Relaxed structures from a DFT study of pyridine adsorbed on TiN(111), with a full layer of NH in the places of the next N

They can include metastable forms and reference structures, such as a clean host or a free molecule. Learned potentials proposed many of the starting structures, and made any amorphous part.

A slab (C5H17N49O12Ti48), relaxed in r2SCAN+rVV10 with the first 48 atoms held:
131
Lattice="10.3475 0 0 -5.1737 8.9612 0 0 0 31" pbc="T T F"
O 1.725 0 5
O 6.898 0 5
O -0.862 1.494 5
O 4.311 1.494 5
O 1.725 2.987 5
O 6.898 2.987 5
O -0.862 4.481 5
O 4.311 4.481 5
O -3.449 5.974 5
O 1.725 5.974 5
O -0.862 7.468 5
O 4.311 7.468 5
Ti 3.449 0 5.95
Ti 8.623 0 5.95
Ti 0.862 1.494 5.95
Ti 6.036 1.494 5.95
Ti -1.725 2.987 5.95
Ti 3.449 2.987 5.95
Ti 0.862 4.481 5.95
Ti 6.036 4.481 5.95
Ti -1.725 5.974 5.95
Ti 3.449 5.974 5.95
Ti -4.311 7.468 5.95
Ti 0.862 7.468 5.95
N 0 0 7.17
N 5.174 0 7.17
N 2.587 1.494 7.17
N 7.761 1.494 7.17
N 0 2.987 7.17
N 5.174 2.987 7.17
N -2.587 4.481 7.17
N 2.587 4.481 7.17
N 0 5.974 7.17
N 5.174 5.974 7.17
N -2.587 7.468 7.17
N 2.587 7.468 7.17
Ti 1.725 0 8.389
Ti 6.898 0 8.389
Ti -0.862 1.494 8.389
Ti 4.311 1.494 8.389
Ti 1.725 2.987 8.389
Ti 6.898 2.987 8.389
Ti -0.862 4.481 8.389
Ti 4.311 4.481 8.389
Ti -3.449 5.974 8.389
Ti 1.725 5.974 8.389
Ti -0.862 7.468 8.389
Ti 4.311 7.468 8.389
N 3.45 0.001 9.61
N 8.622 0 9.61
N 0.863 1.494 9.61
N 6.035 1.494 9.611
N -1.724 2.987 9.61
N 3.45 2.988 9.611
N 0.863 4.481 9.611
N 6.036 4.48 9.61
N -1.724 5.974 9.61
N 3.449 5.974 9.611
N -4.311 7.468 9.609
N 0.862 7.468 9.611
Ti 0.001 0 10.831
Ti 5.173 0.001 10.838
Ti 2.589 1.495 10.835
Ti 7.76 1.495 10.835
Ti 0.001 2.989 10.835
Ti 5.175 2.989 10.837
Ti -2.585 4.48 10.834
Ti 2.588 4.483 10.838
Ti -0.001 5.975 10.837
Ti 5.173 5.973 10.832
Ti -2.584 7.468 10.832
Ti 2.586 7.468 10.835
N 1.727 0.001 12.047
N -0.863 1.496 12.048
N -3.448 5.973 12.046
N 4.311 7.467 12.047
N 6.897 0 12.051
N 4.311 1.493 12.054
N 1.726 2.989 12.051
N 6.899 2.987 12.053
N -0.862 4.481 12.053
N 4.312 4.482 12.053
N 1.726 5.975 12.054
N -0.862 7.469 12.054
Ti 3.449 0 13.292
Ti 8.626 0.007 13.278
Ti 0.863 1.499 13.277
Ti 6.038 1.497 13.287
Ti -1.724 2.995 13.288
Ti 3.452 2.989 13.286
Ti 0.866 4.486 13.287
Ti 6.038 4.485 13.282
Ti -1.722 5.98 13.284
Ti 3.457 5.979 13.292
Ti -4.309 7.474 13.271
Ti 0.867 7.471 13.286
N 0.001 0.002 14.334
N 5.176 0.001 14.359
N 2.584 1.494 14.355
N 7.763 1.494 14.356
N 0.001 2.986 14.356
N 5.175 2.988 14.357
N -2.588 4.485 14.358
N 2.588 4.481 14.359
N 0.002 5.975 14.357
N 5.179 5.979 14.355
N -2.59 7.467 14.356
N 2.591 7.472 14.356
H 5.169 8.948 15.345
H 2.556 1.477 15.369
H 7.767 1.47 15.37
H -0.001 2.959 15.37
H 5.175 2.989 15.371
H 2.589 4.475 15.374
H 7.742 4.496 15.373
H -0.021 5.967 15.371
H 5.245 5.998 15.367
H -2.667 7.415 15.367
H 2.599 7.474 15.37
H -0.014 8.946 15.373
H 4.221 6.742 17.553
N -4.326 7.74 17.558
C 4.687 7.723 17.59
C -3.732 8.935 17.593
H -2.646 8.928 17.559
C -0.639 1.144 17.692
C 0.749 1.178 17.66
H 1.289 2.117 17.676
H 9.133 2.061 17.734
H 2.822 8.79 17.672
C 3.903 8.869 17.658

A slab (C5H17N49O12Ti48), relaxed in r2SCAN+rVV10 with the first 48 atoms held:
131
Lattice="10.3475 0 0 -5.1737 8.9612 0 0 0 31" pbc="T T F"
O 1.725 0 5
O 6.898 0 5
O -0.862 1.494 5
O 4.311 1.494 5
O 1.725 2.987 5
O 6.898 2.987 5
O -0.862 4.481 5
O 4.311 4.481 5
O -3.449 5.974 5
O 1.725 5.974 5
O -0.862 7.468 5
O 4.311 7.468 5
Ti 3.449 0 5.95
Ti 8.623 0 5.95
Ti 0.862 1.494 5.95
Ti 6.036 1.494 5.95
Ti -1.725 2.987 5.95
Ti 3.449 2.987 5.95
Ti 0.862 4.481 5.95
Ti 6.036 4.481 5.95
Ti -1.725 5.974 5.95
Ti 3.449 5.974 5.95
Ti -4.311 7.468 5.95
Ti 0.862 7.468 5.95
N 0 0 7.17
N 5.174 0 7.17
N 2.587 1.494 7.17
N 7.761 1.494 7.17
N 0 2.987 7.17
N 5.174 2.987 7.17
N -2.587 4.481 7.17
N 2.587 4.481 7.17
N 0 5.974 7.17
N 5.174 5.974 7.17
N -2.587 7.468 7.17
N 2.587 7.468 7.17
Ti 1.725 0 8.389
Ti 6.898 0 8.389
Ti -0.862 1.494 8.389
Ti 4.311 1.494 8.389
Ti 1.725 2.987 8.389
Ti 6.898 2.987 8.389
Ti -0.862 4.481 8.389
Ti 4.311 4.481 8.389
Ti -3.449 5.974 8.389
Ti 1.725 5.974 8.389
Ti -0.862 7.468 8.389
Ti 4.311 7.468 8.389
N 3.449 0.001 9.611
N 8.623 0 9.611
N 0.862 1.494 9.611
N 6.036 1.494 9.61
N -1.724 2.987 9.61
N 3.449 2.987 9.611
N 0.862 4.481 9.611
N 6.036 4.481 9.61
N -1.724 5.975 9.61
N 3.449 5.974 9.611
N -4.311 7.468 9.611
N 0.863 7.468 9.611
Ti 0.001 0 10.836
Ti 5.174 0 10.834
Ti 2.587 1.494 10.836
Ti 7.763 1.494 10.835
Ti 0 2.987 10.835
Ti 5.173 2.989 10.833
Ti -2.586 4.482 10.833
Ti 2.585 4.481 10.835
Ti 0.001 5.976 10.835
Ti 5.174 5.975 10.834
Ti -2.586 7.47 10.835
Ti 2.587 7.468 10.836
N 4.31 1.493 12.05
N 6.899 2.988 12.049
N 4.312 4.481 12.05
N -3.449 5.974 12.05
N 1.725 0 12.053
N -0.862 1.494 12.053
N 1.724 2.987 12.052
N -0.862 4.48 12.051
N 1.724 5.974 12.053
N -0.862 7.468 12.052
N 4.312 7.468 12.052
N 1.725 8.96 12.05
Ti 3.45 0.003 13.287
Ti 8.625 0.003 13.284
Ti 0.863 1.499 13.286
Ti 6.037 1.496 13.277
Ti -1.724 2.993 13.29
Ti 3.453 2.991 13.283
Ti 0.865 4.485 13.284
Ti 6.043 4.483 13.285
Ti -1.723 5.975 13.282
Ti 3.453 5.977 13.283
Ti -4.308 7.472 13.285
Ti 0.864 7.47 13.287
N 7.759 1.492 14.348
N 5.176 2.986 14.344
N 0 0 14.357
N 5.174 0.002 14.357
N 2.589 1.496 14.358
N 0 2.989 14.359
N -2.587 4.482 14.354
N 2.59 4.48 14.357
N 0 5.974 14.357
N 5.175 5.974 14.354
N -2.587 7.467 14.357
N 2.588 7.469 14.358
H 5.17 0.006 15.371
H 2.583 1.492 15.372
H 7.72 1.488 15.361
H -0.014 2.999 15.373
H 5.169 2.976 15.357
H 2.584 4.469 15.371
H 7.752 4.488 15.371
H -0.03 5.954 15.371
H 5.179 5.951 15.368
H -2.585 7.432 15.371
H 2.583 7.451 15.372
H 5.17 8.95 15.372
H 8.329 2.322 17.493
C 7.29 2.63 17.58
N 7.067 3.946 17.553
H 5.639 5.424 17.636
H 6.529 0.623 17.708
C 6.284 1.679 17.703
C 5.799 4.349 17.658
C 4.97 2.114 17.807
C 4.721 3.481 17.787
H 4.156 1.404 17.895
H 3.713 3.871 17.861

A slab (C5H17N49O12Ti48), relaxed in r2SCAN+rVV10 with the first 48 atoms held:
131
Lattice="10.3475 0 0 -5.1737 8.9612 0 0 0 31" pbc="T T F"
O 1.725 0 5
O 6.898 0 5
O -0.862 1.494 5
O 4.311 1.494 5
O 1.725 2.987 5
O 6.898 2.987 5
O -0.862 4.481 5
O 4.311 4.481 5
O -3.449 5.974 5
O 1.725 5.974 5
O -0.862 7.468 5
O 4.311 7.468 5
Ti 3.449 0 5.95
Ti 8.623 0 5.95
Ti 0.862 1.494 5.95
Ti 6.036 1.494 5.95
Ti -1.725 2.987 5.95
Ti 3.449 2.987 5.95
Ti 0.862 4.481 5.95
Ti 6.036 4.481 5.95
Ti -1.725 5.974 5.95
Ti 3.449 5.974 5.95
Ti -4.311 7.468 5.95
Ti 0.862 7.468 5.95
N 0 0 7.17
N 5.174 0 7.17
N 2.587 1.494 7.17
N 7.761 1.494 7.17
N 0 2.987 7.17
N 5.174 2.987 7.17
N -2.587 4.481 7.17
N 2.587 4.481 7.17
N 0 5.974 7.17
N 5.174 5.974 7.17
N -2.587 7.468 7.17
N 2.587 7.468 7.17
Ti 1.725 0 8.389
Ti 6.898 0 8.389
Ti -0.862 1.494 8.389
Ti 4.311 1.494 8.389
Ti 1.725 2.987 8.389
Ti 6.898 2.987 8.389
Ti -0.862 4.481 8.389
Ti 4.311 4.481 8.389
Ti -3.449 5.974 8.389
Ti 1.725 5.974 8.389
Ti -0.862 7.468 8.389
Ti 4.311 7.468 8.389
N 3.45 0.001 9.61
N 8.622 0 9.611
N 0.862 1.494 9.61
N 6.036 1.494 9.612
N -1.725 2.987 9.61
N 3.45 2.988 9.611
N 0.863 4.481 9.61
N 6.036 4.481 9.611
N -1.724 5.974 9.61
N 3.449 5.974 9.612
N -4.312 7.468 9.61
N 0.863 7.468 9.611
Ti 5.174 0.001 10.835
Ti 10.346 0 10.832
Ti 2.589 1.496 10.832
Ti 7.761 1.494 10.837
Ti 0 2.988 10.834
Ti 5.173 2.989 10.838
Ti -2.587 4.479 10.835
Ti 2.587 4.481 10.837
Ti 0.003 5.974 10.835
Ti 5.174 5.975 10.835
Ti -2.586 7.468 10.831
Ti 2.587 7.47 10.838
N 1.725 0 12.045
N -3.45 5.974 12.049
N -0.861 7.469 12.048
N 6.9 0 12.054
N -0.863 1.494 12.051
N 4.312 1.495 12.053
N 1.726 2.989 12.05
N 6.899 2.987 12.054
N -0.861 4.48 12.051
N 4.311 4.48 12.054
N 1.725 5.974 12.054
N 4.311 7.469 12.053
Ti 3.451 0.007 13.282
Ti 8.629 0.003 13.291
Ti 0.864 1.498 13.271
Ti 6.042 1.497 13.285
Ti -1.721 2.992 13.286
Ti 3.45 2.987 13.292
Ti 0.863 4.484 13.286
Ti 6.039 4.485 13.287
Ti -1.724 5.98 13.276
Ti 3.45 5.975 13.285
Ti -4.311 7.473 13.281
Ti 0.865 7.471 13.287
N -2.587 7.471 14.338
N 0.004 0.002 14.354
N 5.173 0 14.355
N 2.585 1.491 14.355
N 7.763 1.495 14.36
N 0.001 2.987 14.356
N 5.176 2.988 14.359
N -2.586 4.485 14.356
N 2.586 4.48 14.359
N -0.002 5.976 14.355
N 5.176 5.976 14.356
N 2.587 7.468 14.359
H -2.588 7.453 15.35
H 0.061 0.033 15.367
H 2.511 1.443 15.367
H 7.766 1.487 15.374
H 0.017 2.946 15.37
H 5.165 2.975 15.373
H -2.583 4.488 15.37
H 2.575 4.462 15.374
H -0.026 5.965 15.369
H 5.179 5.983 15.37
H 2.587 7.46 15.373
H -0.025 8.951 15.369
H 3.809 0.637 17.549
C -3.912 7.585 17.589
H 5.352 7.67 17.551
N -3.233 8.734 17.553
C -1.901 8.653 17.589
H -1.416 5.311 17.746
H 6.431 5.437 17.677
C -3.31 6.334 17.661
C -1.924 6.267 17.698
C -1.202 7.453 17.661
H -0.119 7.453 17.677

A slab (C5H17N49O12Ti48), relaxed in r2SCAN+rVV10 with the first 48 atoms held:
131
Lattice="10.3475 0 0 -5.1737 8.9612 0 0 0 31" pbc="T T F"
O 1.725 0 5
O 6.898 0 5
O -0.862 1.494 5
O 4.311 1.494 5
O 1.725 2.987 5
O 6.898 2.987 5
O -0.862 4.481 5
O 4.311 4.481 5
O -3.449 5.974 5
O 1.725 5.974 5
O -0.862 7.468 5
O 4.311 7.468 5
Ti 3.449 0 5.95
Ti 8.623 0 5.95
Ti 0.862 1.494 5.95
Ti 6.036 1.494 5.95
Ti -1.725 2.987 5.95
Ti 3.449 2.987 5.95
Ti 0.862 4.481 5.95
Ti 6.036 4.481 5.95
Ti -1.725 5.974 5.95
Ti 3.449 5.974 5.95
Ti -4.311 7.468 5.95
Ti 0.862 7.468 5.95
N 0 0 7.17
N 5.174 0 7.17
N 2.587 1.494 7.17
N 7.761 1.494 7.17
N 0 2.987 7.17
N 5.174 2.987 7.17
N -2.587 4.481 7.17
N 2.587 4.481 7.17
N 0 5.974 7.17
N 5.174 5.974 7.17
N -2.587 7.468 7.17
N 2.587 7.468 7.17
Ti 1.725 0 8.389
Ti 6.898 0 8.389
Ti -0.862 1.494 8.389
Ti 4.311 1.494 8.389
Ti 1.725 2.987 8.389
Ti 6.898 2.987 8.389
Ti -0.862 4.481 8.389
Ti 4.311 4.481 8.389
Ti -3.449 5.974 8.389
Ti 1.725 5.974 8.389
Ti -0.862 7.468 8.389
Ti 4.311 7.468 8.389
N 3.45 0.001 9.61
N 8.622 0 9.611
N 0.863 1.494 9.61
N 6.036 1.494 9.612
N -1.724 2.987 9.611
N 3.45 2.988 9.611
N 0.863 4.481 9.61
N 6.036 4.481 9.611
N -1.724 5.974 9.611
N 3.449 5.975 9.612
N -4.312 7.468 9.61
N 0.863 7.468 9.611
Ti -0.001 0 10.833
Ti 5.174 0.002 10.835
Ti 2.589 1.496 10.833
Ti 7.762 1.494 10.837
Ti 0 2.988 10.834
Ti 5.174 2.99 10.838
Ti -2.586 4.479 10.835
Ti 2.588 4.482 10.837
Ti 0.003 5.973 10.835
Ti 5.175 5.976 10.836
Ti -2.586 7.468 10.832
Ti 2.587 7.47 10.837
N 1.725 0 12.046
N -3.45 5.974 12.05
N -0.861 7.469 12.049
N 6.9 0.001 12.054
N -0.863 1.494 12.051
N 4.312 1.495 12.053
N 1.726 2.989 12.051
N 6.899 2.988 12.054
N -0.861 4.48 12.051
N 4.312 4.48 12.055
N 1.725 5.974 12.054
N 4.312 7.469 12.053
Ti 3.451 0.007 13.283
Ti 8.629 0.004 13.291
Ti 0.864 1.499 13.272
Ti 6.042 1.497 13.285
Ti -1.72 2.993 13.287
Ti 3.45 2.987 13.292
Ti 0.864 4.484 13.286
Ti 6.04 4.485 13.288
Ti -1.723 5.981 13.278
Ti 3.451 5.975 13.286
Ti -4.31 7.473 13.283
Ti 0.866 7.471 13.286
N -2.586 7.471 14.34
N 0.004 0.002 14.356
N 5.174 0 14.352
N 2.585 1.492 14.355
N 7.763 1.495 14.359
N 0.002 2.987 14.356
N 5.176 2.988 14.359
N -2.585 4.486 14.357
N 2.587 4.481 14.36
N -0.002 5.976 14.355
N 5.177 5.976 14.358
N 2.588 7.468 14.359
H 0.057 0.03 15.369
H 2.51 1.442 15.367
H 7.767 1.488 15.374
H 0.016 2.947 15.37
H 5.167 2.977 15.373
H -2.579 4.489 15.371
H 2.576 4.46 15.374
H -0.022 5.969 15.369
H 5.179 5.982 15.372
H -2.591 7.45 15.352
H 2.589 7.458 15.373
H -0.025 8.948 15.366
H 3.911 0.808 17.478
C -1.012 7.636 17.634
C -3.726 7.659 17.643
H 0.072 7.678 17.617
H 5.535 7.7 17.638
N -3.094 8.832 17.559
C -1.759 8.805 17.556
C -3.072 6.435 17.724
C -1.683 6.424 17.719
H -1.136 5.489 17.772
H 6.706 5.515 17.779

A slab (C5H17N49O12Ti48), relaxed in rev-vdW-DF2 with the first 48 atoms held:
131
Lattice="10.362 0 0 -5.181 8.9737 0 0 0 31.0434" pbc="T T F"
O 1.727 0 5.007
O 6.908 0 5.007
O -0.863 1.496 5.007
O 4.317 1.496 5.007
O 1.727 2.991 5.007
O 6.908 2.991 5.007
O -0.863 4.487 5.007
O 4.317 4.487 5.007
O -3.454 5.982 5.007
O 1.727 5.982 5.007
O -0.863 7.479 5.007
O 4.317 7.479 5.007
Ti 3.454 0 5.958
Ti 8.635 0 5.958
Ti 0.863 1.496 5.958
Ti 6.045 1.496 5.958
Ti -1.727 2.991 5.958
Ti 3.454 2.991 5.958
Ti 0.863 4.487 5.958
Ti 6.045 4.487 5.958
Ti -1.727 5.982 5.958
Ti 3.454 5.982 5.958
Ti -4.317 7.479 5.958
Ti 0.863 7.479 5.958
N 0 0 7.18
N 5.181 0 7.18
N 2.591 1.496 7.18
N 7.772 1.496 7.18
N 0 2.991 7.18
N 5.181 2.991 7.18
N -2.591 4.487 7.18
N 2.591 4.487 7.18
N 0 5.982 7.18
N 5.181 5.982 7.18
N -2.591 7.479 7.18
N 2.591 7.479 7.18
Ti 1.727 0 8.401
Ti 6.908 0 8.401
Ti -0.863 1.496 8.401
Ti 4.317 1.496 8.401
Ti 1.727 2.991 8.401
Ti 6.908 2.991 8.401
Ti -0.863 4.487 8.401
Ti 4.317 4.487 8.401
Ti -3.454 5.982 8.401
Ti 1.727 5.982 8.401
Ti -0.863 7.479 8.401
Ti 4.317 7.479 8.401
N 3.454 0.001 9.623
N 8.635 0.001 9.624
N 0.864 1.496 9.624
N 6.045 1.496 9.624
N -1.726 2.991 9.624
N 3.455 2.992 9.624
N 0.864 4.487 9.624
N 6.045 4.488 9.624
N -1.726 5.982 9.623
N 3.454 5.984 9.624
N -4.317 7.479 9.623
N 0.864 7.479 9.624
Ti 5.183 0.002 10.85
Ti -2.589 4.487 10.85
Ti 0.002 5.983 10.85
Ti -2.589 7.479 10.849
Ti 0 0 10.851
Ti 2.593 1.498 10.85
Ti 7.773 1.498 10.851
Ti 0.001 2.993 10.851
Ti 5.183 2.995 10.85
Ti 2.591 4.489 10.852
Ti 5.182 5.984 10.851
Ti 2.59 7.48 10.852
N 1.728 0 12.066
N 6.909 0.001 12.068
N -0.864 1.497 12.067
N 4.319 1.496 12.067
N 1.728 2.994 12.066
N 6.909 2.992 12.068
N -0.863 4.487 12.067
N 4.319 4.488 12.068
N -3.454 5.983 12.066
N 1.728 5.983 12.069
N -0.862 7.479 12.065
N 4.319 7.478 12.069
Ti 3.453 0 13.301
Ti 8.637 0.003 13.302
Ti 0.865 1.501 13.294
Ti 6.044 1.497 13.299
Ti -1.726 2.995 13.302
Ti 3.456 2.994 13.299
Ti 0.866 4.491 13.302
Ti 6.048 4.489 13.299
Ti -1.726 5.986 13.294
Ti 3.459 5.986 13.301
Ti -4.311 7.482 13.305
Ti 0.865 7.479 13.299
N 0.001 0.004 14.375
N 5.181 0 14.38
N 2.589 1.496 14.371
N 7.772 1.496 14.384
N 0.001 2.992 14.382
N 5.18 2.991 14.383
N -2.59 4.488 14.382
N 2.592 4.486 14.384
N 0 5.984 14.383
N 5.184 5.983 14.385
N -2.588 7.478 14.379
N 2.591 7.479 14.383
H 0.021 0.017 15.397
H 2.586 1.494 15.394
H 7.76 1.494 15.408
H 0.001 2.978 15.406
H 5.181 2.989 15.407
H -2.589 4.508 15.406
H 2.589 4.482 15.408
H -0.03 5.982 15.406
H 5.195 5.969 15.408
H -2.565 7.449 15.405
H 2.581 7.469 15.407
H -0.011 8.958 15.403
H 5.654 7.678 17.58
N -2.697 8.171 17.6
H -0.749 8.873 17.642
C 3.378 0.192 17.699
C -3.994 8.504 17.669
C 0.733 0.84 17.831
H -0.338 1.048 17.873
C 3.027 1.533 17.858
C 1.674 1.865 17.923
H 3.801 2.299 17.92
H 1.359 2.904 18.038

A slab (C5H17N49O12Ti48), relaxed in vdW-DF2 with the first 48 atoms held:
131
Lattice="10.6041 0 0 -5.3021 9.1834 0 0 0 31.7688" pbc="T T F"
O 1.768 0 5.124
O 7.069 0 5.124
O -0.883 1.531 5.124
O 4.418 1.531 5.124
O 1.768 3.061 5.124
O 7.069 3.061 5.124
O -0.883 4.592 5.124
O 4.418 4.592 5.124
O -3.535 6.122 5.124
O 1.768 6.122 5.124
O -0.883 7.653 5.124
O 4.418 7.653 5.124
Ti 3.534 0 6.098
Ti 8.837 0 6.098
Ti 0.883 1.531 6.098
Ti 6.186 1.531 6.098
Ti -1.768 3.061 6.098
Ti 3.534 3.061 6.098
Ti 0.883 4.592 6.098
Ti 6.186 4.592 6.098
Ti -1.768 6.122 6.098
Ti 3.534 6.122 6.098
Ti -4.418 7.653 6.098
Ti 0.883 7.653 6.098
N 0 0 7.348
N 5.302 0 7.348
N 2.651 1.531 7.348
N 7.953 1.531 7.348
N 0 3.061 7.348
N 5.302 3.061 7.348
N -2.651 4.592 7.348
N 2.651 4.592 7.348
N 0 6.122 7.348
N 5.302 6.122 7.348
N -2.651 7.653 7.348
N 2.651 7.653 7.348
Ti 1.768 0 8.597
Ti 7.069 0 8.597
Ti -0.883 1.531 8.597
Ti 4.418 1.531 8.597
Ti 1.768 3.061 8.597
Ti 7.069 3.061 8.597
Ti -0.883 4.592 8.597
Ti 4.418 4.592 8.597
Ti -3.535 6.122 8.597
Ti 1.768 6.122 8.597
Ti -0.883 7.653 8.597
Ti 4.418 7.653 8.597
N 3.535 0 9.847
N 8.836 0 9.848
N 0.884 1.531 9.847
N 6.186 1.531 9.848
N -1.767 3.061 9.848
N 3.535 3.062 9.847
N 0.884 4.592 9.848
N 6.186 4.593 9.848
N -1.767 6.122 9.847
N 3.535 6.123 9.848
N -4.418 7.653 9.847
N 0.884 7.653 9.848
Ti 0 0 11.103
Ti 5.304 0.002 11.102
Ti 2.653 1.532 11.102
Ti 7.955 1.532 11.104
Ti 0 3.063 11.103
Ti 5.304 3.064 11.103
Ti -2.65 4.592 11.103
Ti 2.651 4.594 11.104
Ti 0.001 6.123 11.102
Ti 5.302 6.124 11.104
Ti -2.65 7.653 11.102
Ti 2.651 7.654 11.104
N 1.768 -0.001 12.344
N 7.07 0 12.346
N -0.884 1.532 12.346
N 4.42 1.531 12.344
N 1.767 3.063 12.344
N 7.07 3.062 12.347
N -0.883 4.592 12.347
N 4.419 4.593 12.346
N -3.535 6.123 12.346
N 1.768 6.122 12.348
N -0.883 7.653 12.344
N 4.419 7.653 12.347
Ti 3.534 0 13.615
Ti 8.837 0.003 13.615
Ti 0.885 1.535 13.609
Ti 6.185 1.533 13.615
Ti -1.767 3.064 13.617
Ti 3.537 3.065 13.611
Ti 0.886 4.595 13.618
Ti 6.189 4.595 13.615
Ti -1.766 6.126 13.613
Ti 3.539 6.126 13.616
Ti -4.412 7.657 13.621
Ti 0.885 7.654 13.614
N 0 0.002 14.69
N 5.301 0 14.693
N 2.651 1.531 14.681
N 7.953 1.53 14.697
N 0.002 3.06 14.697
N 5.3 3.06 14.696
N -2.651 4.593 14.696
N 2.652 4.59 14.697
N 0 6.123 14.696
N 5.304 6.123 14.698
N -2.649 7.653 14.693
N 2.651 7.654 14.697
H 0.007 0.008 15.709
H 2.652 1.54 15.697
H 7.946 1.528 15.717
H 0.001 3.051 15.716
H 5.298 3.061 15.716
H -2.651 4.607 15.716
H 2.653 4.587 15.717
H -0.02 6.123 15.716
H 5.314 6.117 15.718
H -2.633 7.644 15.714
H 2.645 7.647 15.716
H -0.01 9.17 15.711
H -4.728 8.331 18.019
N -2.674 8.575 18.01
H -0.66 9.052 18.024
C 3.639 0.28 18.089
C -3.928 9.062 18.087
C 1.08 1.238 18.235
C 3.447 1.658 18.236
H 0.051 1.571 18.282
C 2.139 2.148 18.309
H 4.299 2.325 18.282
H 1.951 3.21 18.412
